Relaxed structures: P213 FeSi(100) on I-42d AgGaSe2(101)

4 cells of FeSi(100) on 2 of AgGaSe2(101), with [011] along [010]; the film is strained by +0.3% and −3.8% in the plane and +1.6% along its normal. The learned potential PET-MAD placed the film on the substrate, for up to three pairs of terminations. DFT then relaxed up to 6 Å on each side of the interface, with the rest of the substrate held and the rest of the film rigid, and the same atoms of each slab alone.

The interface (20 Ag, 88 Fe, 20 Ga, 40 Se and 88 Si atoms), relaxed in r2SCAN+rVV10:
256
Lattice="5.9815 0 0 0 12.4817 0 0 0 64" pbc="T T F"
Se 4.583 3.966 7.216
Se 1.592 10.207 7.216
Se 1.618 1.597 8.036
Se 4.609 7.838 8.036
Ga 5.629 5.726 8.306
Ga 2.638 11.967 8.306
Ga 2.992 3.384 8.891
Ga 0.001 9.625 8.891
Se 1.634 5.357 9.521
Se 4.625 11.598 9.521
Ag 0.161 1.218 10.192
Ag 3.152 7.459 10.192
Se 4.273 2.935 10.911
Se 1.282 9.176 10.911
Ag 0 4.845 11.531
Ag 2.991 11.086 11.531
Se 1.495 0.619 12.386
Se 4.486 6.859 12.386
Ga 2.991 2.449 12.881
Ga 0 8.69 12.881
Se 1.679 4.367 13.537
Se 4.67 10.608 13.537
Ga 0 0.045 14.193
Ga 2.991 6.286 14.193
Se 4.486 1.875 14.688
Se 1.495 8.116 14.688
Ag 0 3.882 15.506
Ag 2.991 10.123 15.506
Se 4.302 5.801 16.162
Se 1.311 12.041 16.162
Ag 2.991 1.478 16.818
Ag 0 7.719 16.818
Se 1.495 3.485 17.636
Se 4.486 9.726 17.636
Ga 2.991 5.315 18.131
Ga 0 11.556 18.131
Se 4.67 0.993 18.787
Se 1.679 7.234 18.787
Ga 0 2.912 19.443
Ga 2.991 9.152 19.443
Se 4.486 4.742 19.938
Se 1.495 10.983 19.938
Ag 2.991 0.508 20.756
Ag 0 6.749 20.756
Se 1.311 2.426 21.412
Se 4.302 8.667 21.412
Ag 2.991 4.345 22.068
Ag 0 10.586 22.068
Se 4.486 0.111 22.886
Se 1.495 6.352 22.886
Ga 0 1.941 23.381
Ga 2.991 8.182 23.381
Se 4.67 3.86 24.037
Se 1.679 10.1 24.037
Ga 0 5.778 24.693
Ga 2.991 12.019 24.693
Se 1.495 1.368 25.188
Se 4.486 7.609 25.188
Ag 2.991 3.374 26.006
Ag 0 9.615 26.006
Se 1.311 5.293 26.662
Se 4.302 11.534 26.662
Ag 3.003 7.194 27.335
Ag 0.193 0.77 27.374
Se 4.612 2.815 28.023
Se 1.547 9.25 28.081
Ga 5.918 4.765 28.564
Ga 3.076 11.034 28.694
Se 4.601 6.638 29.363
Se 1.695 0.371 29.455
Ga 3.021 2.402 29.778
Ga 0.066 8.556 29.873
Se 1.792 4.434 30.025
Se 4.661 10.449 30.57
Se 1.599 7.419 31.306
Ag 0.725 11.942 31.817
Ag 4.196 6.272 31.972
Se 3.765 2.033 32.106
Ag 0.91 3.398 32.108
Ag 2.667 9.585 32.12
Fe 4.723 4.061 33.609
Fe 1.824 7.239 33.572
Fe 1.935 1.111 33.656
Si 5.685 8.234 33.747
Fe 4.793 10.355 33.658
Si 5.765 1.913 33.807
Si 2.671 5.069 33.782
Si 2.724 11.464 33.758
Si 0.265 5.726 34.392
Si 0.274 11.992 34.383
Si 3.247 8.804 34.542
Si 3.188 2.7 34.616
Fe 4.222 6.606 34.629
Fe 1.204 9.758 34.631
Fe 4.217 0.408 34.688
Fe 1.155 3.564 34.722
Si 1.197 1.639 35.94
Fe 5 2.612 35.893
Si 4.188 4.756 35.928
Fe 2.006 5.758 35.886
Si 1.186 7.872 35.897
Fe 5.016 8.857 35.883
Si 4.181 10.995 35.899
Fe 1.999 11.985 35.866
Si 0.627 10.428 36.739
Si 3.617 1.046 36.774
Si 0.62 4.212 36.791
Si 3.616 7.299 36.755
Fe 5.674 0.201 36.88
Fe 2.673 3.329 36.892
Fe 5.665 6.45 36.87
Fe 2.678 9.556 36.862
Fe 1.848 1.059 38.097
Fe 4.834 4.183 38.098
Fe 1.847 7.305 38.088
Fe 4.838 10.422 38.081
Si 5.668 2.048 38.176
Si 2.675 5.18 38.175
Si 5.668 8.293 38.171
Si 2.672 11.409 38.166
Si 3.235 2.622 38.977
Si 0.244 5.742 38.977
Si 3.235 8.863 38.977
Si 0.244 11.983 38.977
Fe 4.175 0.366 39.093
Fe 1.184 3.486 39.093
Fe 4.175 6.607 39.093
Fe 1.184 9.727 39.093
Fe 5.005 2.638 40.317
Fe 2.014 5.758 40.317
Fe 5.005 8.879 40.317
Fe 2.014 11.999 40.317
Si 1.195 1.652 40.414
Si 4.185 4.772 40.414
Si 1.195 7.893 40.414
Si 4.185 11.013 40.414
Si 3.62 1.074 41.212
Si 0.629 4.195 41.212
Si 3.62 7.315 41.212
Si 0.629 10.436 41.212
Fe 5.671 0.211 41.326
Fe 2.68 3.331 41.326
Fe 5.671 6.452 41.326
Fe 2.68 9.572 41.326
Fe 1.849 1.056 42.554
Si 5.66 2.045 42.647
Fe 4.84 4.177 42.554
Si 2.669 5.165 42.647
Fe 1.849 7.297 42.554
Si 5.66 8.286 42.647
Fe 4.84 10.418 42.554
Si 2.669 11.406 42.647
Si 3.235 2.622 43.447
Si 0.244 5.742 43.447
Si 3.235 8.863 43.447
Si 0.244 11.983 43.447
Fe 4.175 0.366 43.563
Fe 1.184 3.486 43.563
Fe 4.175 6.607 43.563
Fe 1.184 9.727 43.563
Fe 5.005 2.638 44.787
Fe 2.014 5.758 44.787
Fe 5.005 8.879 44.787
Fe 2.014 11.999 44.787
Si 1.195 1.652 44.884
Si 4.185 4.772 44.884
Si 1.195 7.893 44.884
Si 4.185 11.013 44.884
Si 3.62 1.074 45.682
Si 0.629 4.195 45.682
Si 3.62 7.315 45.682
Si 0.629 10.436 45.682
Fe 5.671 0.211 45.796
Fe 2.68 3.331 45.796
Fe 5.671 6.452 45.796
Fe 2.68 9.572 45.796
Fe 1.849 1.056 47.023
Fe 4.84 4.177 47.023
Fe 1.849 7.297 47.023
Fe 4.84 10.418 47.023
Si 5.66 2.045 47.117
Si 2.669 5.165 47.117
Si 5.66 8.286 47.117
Si 2.669 11.406 47.117
Si 3.235 2.622 47.917
Si 0.244 5.742 47.917
Si 3.235 8.863 47.917
Si 0.244 11.983 47.917
Fe 4.175 0.366 48.033
Fe 1.184 3.486 48.033
Fe 4.175 6.607 48.033
Fe 1.184 9.727 48.033
Fe 5.005 2.638 49.257
Fe 2.014 5.758 49.257
Fe 5.005 8.879 49.257
Fe 2.014 11.999 49.257
Si 1.195 1.652 49.354
Si 4.185 4.772 49.354
Si 1.195 7.893 49.354
Si 4.185 11.013 49.354
Si 3.62 1.074 50.152
Si 0.629 4.195 50.152
Si 3.62 7.315 50.152
Si 0.629 10.436 50.152
Fe 5.671 0.211 50.266
Fe 2.68 3.331 50.266
Fe 5.671 6.452 50.266
Fe 2.68 9.572 50.266
Fe 1.849 1.056 51.493
Fe 4.84 4.177 51.493
Fe 1.849 7.297 51.493
Fe 4.84 10.418 51.493
Si 5.66 2.045 51.587
Si 2.669 5.165 51.587
Si 5.66 8.286 51.587
Si 2.669 11.406 51.587
Si 3.237 2.615 52.378
Si 0.247 5.736 52.378
Si 3.237 8.856 52.378
Si 0.247 11.976 52.378
Fe 4.175 0.369 52.494
Fe 1.184 3.489 52.494
Fe 4.175 6.609 52.494
Fe 1.184 9.73 52.494
Fe 5.011 2.632 53.71
Fe 2.021 5.753 53.71
Fe 5.011 8.873 53.71
Fe 2.021 11.993 53.71
Si 1.192 1.643 53.792
Si 4.182 4.764 53.792
Si 1.192 7.884 53.792
Si 4.182 11.004 53.792
Si 3.615 1.074 54.626
Si 0.624 4.195 54.626
Si 3.615 7.315 54.626
Si 0.624 10.435 54.626
Fe 5.679 0.192 54.682
Fe 2.688 3.312 54.682
Fe 5.679 6.433 54.682
Fe 2.688 9.553 54.682
Fe 1.788 1.067 55.912
Fe 4.779 4.188 55.912
Fe 1.788 7.308 55.912
Fe 4.779 10.429 55.912
Si 5.65 2.065 56.107
Si 2.659 5.185 56.107
Si 5.65 8.305 56.107
Si 2.659 11.426 56.107
Fe 4.242 0.411 56.784
Si 3.319 2.538 56.833
Fe 1.251 3.531 56.784
Si 0.329 5.658 56.833
Fe 4.242 6.652 56.784
Si 3.319 8.779 56.833
Fe 1.251 9.772 56.784
Si 0.329 11.899 56.833

The strained slab of P213 FeSi(100) alone (88 Fe and 88 Si atoms), relaxed in r2SCAN+rVV10:
176
Lattice="5.9815 0 0 0 12.4817 0 0 0 38.4" pbc="T T F"
Si 5.659 2.104 7.629
Si 2.669 5.224 7.629
Si 5.659 8.344 7.629
Si 2.669 11.465 7.629
Fe 1.747 1.069 7.678
Fe 4.738 4.189 7.678
Fe 1.747 7.31 7.678
Fe 4.738 10.43 7.678
Si 3.256 2.603 8.343
Si 0.265 5.723 8.343
Si 3.256 8.844 8.343
Si 0.265 11.964 8.343
Fe 4.201 0.408 8.559
Fe 1.21 3.529 8.559
Fe 4.201 6.649 8.559
Fe 1.21 9.769 8.559
Si 1.169 1.656 9.841
Fe 4.993 2.635 9.799
Si 4.159 4.776 9.841
Fe 2.002 5.755 9.799
Si 1.169 7.896 9.841
Fe 4.993 8.876 9.799
Si 4.159 11.017 9.841
Fe 2.002 11.996 9.799
Si 3.609 1.075 10.662
Si 0.619 4.195 10.662
Si 3.609 7.316 10.662
Si 0.619 10.436 10.662
Fe 5.66 0.212 10.784
Fe 2.67 3.332 10.784
Fe 5.66 6.453 10.784
Fe 2.67 9.573 10.784
Fe 1.845 1.072 12.002
Fe 4.835 4.193 12.002
Fe 1.845 7.313 12.002
Fe 4.835 10.433 12.002
Si 5.662 2.06 12.081
Si 2.672 5.18 12.081
Si 5.662 8.301 12.081
Si 2.672 11.421 12.081
Si 3.233 2.631 12.887
Si 0.242 5.752 12.887
Si 3.233 8.872 12.887
Si 0.242 11.993 12.887
Fe 4.172 0.376 13.002
Fe 1.182 3.496 13.002
Fe 4.172 6.617 13.002
Fe 1.182 9.737 13.002
Fe 5.003 2.647 14.226
Fe 2.012 5.768 14.226
Fe 5.003 8.888 14.226
Fe 2.012 12.009 14.226
Si 1.193 1.661 14.323
Si 4.183 4.782 14.323
Si 1.193 7.902 14.323
Si 4.183 11.023 14.323
Si 3.618 1.084 15.121
Si 0.627 4.205 15.121
Si 3.618 7.325 15.121
Si 0.627 10.445 15.121
Fe 5.669 0.221 15.235
Fe 2.678 3.341 15.235
Fe 5.669 6.462 15.235
Fe 2.678 9.582 15.235
Fe 1.847 1.066 16.463
Fe 4.838 4.187 16.463
Fe 1.847 7.307 16.463
Fe 4.838 10.428 16.463
Si 5.658 2.055 16.557
Si 2.667 5.175 16.557
Si 5.658 8.295 16.557
Si 2.667 11.416 16.557
Si 3.233 2.631 17.357
Si 0.242 5.752 17.357
Si 3.233 8.872 17.357
Si 0.242 11.993 17.357
Fe 4.172 0.376 17.472
Fe 1.182 3.496 17.472
Fe 4.172 6.617 17.472
Fe 1.182 9.737 17.472
Fe 5.003 2.647 18.696
Fe 2.012 5.768 18.696
Fe 5.003 8.888 18.696
Fe 2.012 12.009 18.696
Si 1.193 1.661 18.793
Si 4.183 4.782 18.793
Si 1.193 7.902 18.793
Si 4.183 11.023 18.793
Si 3.618 1.084 19.591
Si 0.627 4.205 19.591
Si 3.618 7.325 19.591
Si 0.627 10.445 19.591
Fe 5.669 0.221 19.705
Fe 2.678 3.341 19.705
Fe 5.669 6.462 19.705
Fe 2.678 9.582 19.705
Fe 1.847 1.066 20.933
Fe 4.838 4.187 20.933
Fe 1.847 7.307 20.933
Fe 4.838 10.428 20.933
Si 5.658 2.055 21.027
Si 2.667 5.175 21.027
Si 5.658 8.295 21.027
Si 2.667 11.416 21.027
Si 3.233 2.631 21.826
Si 0.242 5.752 21.826
Si 3.233 8.872 21.826
Si 0.242 11.993 21.826
Fe 4.172 0.376 21.942
Fe 1.182 3.496 21.942
Fe 4.172 6.617 21.942
Fe 1.182 9.737 21.942
Fe 5.003 2.647 23.166
Fe 2.012 5.768 23.166
Fe 5.003 8.888 23.166
Fe 2.012 12.009 23.166
Si 1.193 1.661 23.263
Si 4.183 4.782 23.263
Si 1.193 7.902 23.263
Si 4.183 11.023 23.263
Si 3.618 1.084 24.061
Si 0.627 4.205 24.061
Si 3.618 7.325 24.061
Si 0.627 10.445 24.061
Fe 5.669 0.221 24.175
Fe 2.678 3.341 24.175
Fe 5.669 6.462 24.175
Fe 2.678 9.582 24.175
Fe 1.847 1.066 25.403
Fe 4.838 4.187 25.403
Fe 1.847 7.307 25.403
Fe 4.838 10.428 25.403
Si 5.658 2.055 25.497
Si 2.667 5.175 25.497
Si 5.658 8.295 25.497
Si 2.667 11.416 25.497
Si 3.235 2.625 26.288
Si 0.244 5.745 26.288
Si 3.235 8.866 26.288
Si 0.244 11.986 26.288
Fe 4.173 0.378 26.403
Fe 1.182 3.499 26.403
Fe 4.173 6.619 26.403
Fe 1.182 9.74 26.403
Fe 5.009 2.642 27.62
Fe 2.019 5.763 27.62
Fe 5.009 8.883 27.62
Fe 2.019 12.003 27.62
Si 1.19 1.653 27.701
Si 4.18 4.773 27.701
Si 1.19 7.894 27.701
Si 4.18 11.014 27.701
Si 3.613 1.084 28.535
Si 0.622 4.204 28.535
Si 3.613 7.325 28.535
Si 0.622 10.445 28.535
Fe 5.677 0.202 28.591
Fe 2.686 3.322 28.591
Fe 5.677 6.442 28.591
Fe 2.686 9.563 28.591
Fe 1.786 1.077 29.821
Fe 4.777 4.198 29.821
Fe 1.786 7.318 29.821
Fe 4.777 10.438 29.821
Si 5.648 2.074 30.017
Si 2.657 5.195 30.017
Si 5.648 8.315 30.017
Si 2.657 11.436 30.017
Fe 4.239 0.421 30.693
Si 3.317 2.548 30.742
Fe 1.249 3.541 30.693
Si 0.327 5.668 30.742
Fe 4.239 6.662 30.693
Si 3.317 8.788 30.742
Fe 1.249 9.782 30.693
Si 0.327 11.909 30.742

The interface (20 Ag, 88 Fe, 20 Ga, 40 Se and 88 Si atoms), relaxed in r2SCAN+rVV10:
256
Lattice="5.9815 0 0 0 12.4817 0 0 0 64" pbc="T T F"
Se 3.884 0.16 7.212
Se 0.893 6.401 7.212
Ag 2.8 4.954 7.758
Ag 5.791 11.195 7.758
Ag 5.674 1.465 8.545
Ag 2.684 7.706 8.545
Se 4.622 3.883 9.038
Se 1.631 10.124 9.038
Ga 0.081 5.856 9.373
Ga 3.072 12.097 9.373
Se 1.711 1.488 10.147
Se 4.702 7.729 10.147
Ga 2.996 3.444 10.788
Ga 0.005 9.684 10.788
Se 1.492 5.259 11.272
Se 4.483 11.5 11.272
Ag 0 1.016 12.093
Ag 2.991 7.256 12.093
Se 4.302 2.934 12.749
Se 1.311 9.175 12.749
Ag 0 4.853 13.406
Ag 2.991 11.094 13.406
Se 1.495 0.619 14.223
Se 4.486 6.859 14.223
Ga 2.991 2.449 14.718
Ga 0 8.69 14.718
Se 1.679 4.367 15.374
Se 4.67 10.608 15.374
Ga 0 0.045 16.031
Ga 2.991 6.286 16.031
Se 4.486 1.875 16.525
Se 1.495 8.116 16.525
Ag 0 3.882 17.343
Ag 2.991 10.123 17.343
Se 4.302 5.801 17.999
Se 1.311 12.041 17.999
Ag 2.991 1.478 18.655
Ag 0 7.719 18.655
Se 1.495 3.485 19.473
Se 4.486 9.726 19.473
Ga 2.991 5.315 19.968
Ga 0 11.556 19.968
Se 4.67 0.993 20.624
Se 1.679 7.234 20.624
Ga 0 2.912 21.28
Ga 2.991 9.152 21.28
Se 4.486 4.742 21.775
Se 1.495 10.983 21.775
Ag 2.991 0.508 22.593
Ag 0 6.749 22.593
Se 1.311 2.426 23.249
Se 4.302 8.667 23.249
Ag 2.991 4.345 23.905
Ag 0 10.586 23.905
Se 4.486 0.111 24.723
Se 1.495 6.352 24.723
Ga 0 1.941 25.218
Ga 2.991 8.182 25.218
Se 4.67 3.86 25.874
Se 1.679 10.1 25.874
Ga 0 5.778 26.53
Ga 2.991 12.019 26.53
Se 1.495 1.368 27.025
Se 4.486 7.609 27.025
Ag 2.877 3.458 27.788
Ag 0.011 9.612 27.876
Se 1.332 5.431 28.44
Se 4.286 11.54 28.525
Ag 3.04 7.376 29.205
Ag 0.193 0.802 29.269
Se 4.632 2.921 29.696
Se 1.435 9.211 30.139
Ga 5.89 4.87 30.344
Ga 2.926 11.038 30.488
Se 4.83 6.865 31.157
Se 1.791 0.489 31.373
Se 1.962 4.745 31.624
Ga 3.637 2.105 31.73
Se 4.696 10.781 32.146
Ga 1.049 7.88 32.163
Fe 1.583 5.956 33.617
Fe 1.542 12.142 33.65
Si 5.473 0.678 33.731
Fe 4.529 2.74 33.742
Si 2.423 3.684 33.724
Si 5.329 6.744 33.694
Fe 4.55 9.04 33.693
Si 2.37 9.981 33.706
Si 5.976 4.405 34.422
Si 2.991 7.503 34.418
Si 2.936 1.237 34.479
Si 0.037 10.626 34.511
Fe 3.947 11.481 34.522
Fe 0.896 8.361 34.573
Fe 0.902 2.206 34.698
Fe 3.904 5.196 34.665
Si 0.914 0.265 35.898
Fe 4.715 1.21 35.867
Fe 1.726 4.364 35.876
Si 0.912 6.497 35.897
Fe 4.721 7.456 35.862
Si 3.914 9.607 35.877
Fe 1.762 10.597 35.877
Si 3.897 3.354 35.952
Si 3.331 5.912 36.74
Si 0.345 9.027 36.723
Si 3.337 12.15 36.721
Si 0.34 2.803 36.768
Fe 2.398 8.174 36.836
Fe 5.393 11.285 36.839
Fe 2.392 1.929 36.865
Fe 5.39 5.056 36.863
Fe 4.556 2.783 38.089
Fe 1.568 5.915 38.073
Fe 4.561 9.03 38.061
Fe 1.571 12.147 38.068
Si 5.389 0.65 38.153
Si 2.394 3.782 38.155
Si 5.388 6.899 38.15
Si 2.4 10.013 38.151
Si 2.957 1.227 38.956
Si 5.948 4.348 38.956
Si 2.957 7.468 38.956
Si 5.948 10.589 38.956
Fe 0.906 2.092 39.071
Fe 3.897 5.212 39.071
Fe 0.906 8.333 39.071
Fe 3.897 11.453 39.071
Fe 4.727 1.243 40.295
Fe 1.736 4.364 40.295
Fe 4.727 7.484 40.295
Fe 1.736 10.605 40.295
Si 0.917 0.257 40.392
Si 3.908 3.378 40.392
Si 0.917 6.498 40.392
Si 3.908 9.619 40.392
Si 0.351 2.801 41.191
Si 3.342 5.921 41.191
Si 0.351 9.041 41.191
Si 3.342 12.162 41.191
Fe 2.402 1.937 41.304
Fe 5.393 5.057 41.304
Fe 2.402 8.178 41.304
Fe 5.393 11.298 41.304
Fe 4.562 2.783 42.532
Fe 1.572 5.903 42.532
Fe 4.562 9.024 42.532
Fe 1.572 12.144 42.532
Si 5.382 0.65 42.626
Si 2.392 3.771 42.626
Si 5.382 6.891 42.626
Si 2.392 10.012 42.626
Si 2.957 1.227 43.426
Si 5.948 4.348 43.426
Si 2.957 7.468 43.426
Si 5.948 10.589 43.426
Fe 0.906 2.092 43.541
Fe 3.897 5.212 43.541
Fe 0.906 8.333 43.541
Fe 3.897 11.453 43.541
Fe 4.727 1.243 44.765
Fe 1.736 4.364 44.765
Fe 4.727 7.484 44.765
Fe 1.736 10.605 44.765
Si 0.917 0.257 44.862
Si 3.908 3.378 44.862
Si 0.917 6.498 44.862
Si 3.908 9.619 44.862
Si 0.351 2.801 45.66
Si 3.342 5.921 45.66
Si 0.351 9.041 45.66
Si 3.342 12.162 45.66
Fe 2.402 1.937 45.774
Fe 5.393 5.057 45.774
Fe 2.402 8.178 45.774
Fe 5.393 11.298 45.774
Fe 4.562 2.783 47.002
Fe 1.572 5.903 47.002
Fe 4.562 9.024 47.002
Fe 1.572 12.144 47.002
Si 5.382 0.65 47.096
Si 2.392 3.771 47.096
Si 5.382 6.891 47.096
Si 2.392 10.012 47.096
Si 2.957 1.227 47.896
Si 5.948 4.348 47.896
Si 2.957 7.468 47.896
Si 5.948 10.589 47.896
Fe 0.906 2.092 48.011
Fe 3.897 5.212 48.011
Fe 0.906 8.333 48.011
Fe 3.897 11.453 48.011
Fe 4.727 1.243 49.235
Fe 1.736 4.364 49.235
Fe 4.727 7.484 49.235
Fe 1.736 10.605 49.235
Si 0.917 0.257 49.332
Si 3.908 3.378 49.332
Si 0.917 6.498 49.332
Si 3.908 9.619 49.332
Si 0.351 2.801 50.13
Si 3.342 5.921 50.13
Si 0.351 9.041 50.13
Si 3.342 12.162 50.13
Fe 2.402 1.937 50.244
Fe 5.393 5.057 50.244
Fe 2.402 8.178 50.244
Fe 5.393 11.298 50.244
Fe 4.562 2.783 51.472
Fe 1.572 5.903 51.472
Fe 4.562 9.024 51.472
Fe 1.572 12.144 51.472
Si 5.382 0.65 51.566
Si 2.392 3.771 51.566
Si 5.382 6.891 51.566
Si 2.392 10.012 51.566
Si 2.96 1.221 52.357
Si 5.95 4.341 52.357
Si 2.96 7.462 52.357
Si 5.95 10.582 52.357
Fe 0.906 2.095 52.472
Fe 3.897 5.215 52.472
Fe 0.906 8.336 52.472
Fe 3.897 11.456 52.472
Fe 4.734 1.238 53.689
Fe 1.743 4.358 53.689
Fe 4.734 7.479 53.689
Fe 1.743 10.599 53.689
Si 0.914 0.249 53.77
Si 3.905 3.369 53.77
Si 0.914 6.49 53.77
Si 3.905 9.61 53.77
Si 0.347 2.8 54.604
Si 3.338 5.921 54.604
Si 0.347 9.041 54.604
Si 3.338 12.162 54.604
Fe 2.41 1.918 54.66
Fe 5.401 5.038 54.66
Fe 2.41 8.159 54.66
Fe 5.401 11.279 54.66
Fe 4.501 2.794 55.89
Fe 1.511 5.914 55.89
Fe 4.501 9.034 55.89
Fe 1.511 12.155 55.89
Si 5.373 0.67 56.086
Si 2.382 3.791 56.086
Si 5.373 6.911 56.086
Si 2.382 10.032 56.086
Si 3.042 1.143 56.811
Fe 0.973 2.137 56.762
Si 0.051 4.264 56.811
Fe 3.964 5.258 56.762
Si 3.042 7.384 56.811
Fe 0.973 8.378 56.762
Si 0.051 10.505 56.811
Fe 3.964 11.498 56.762
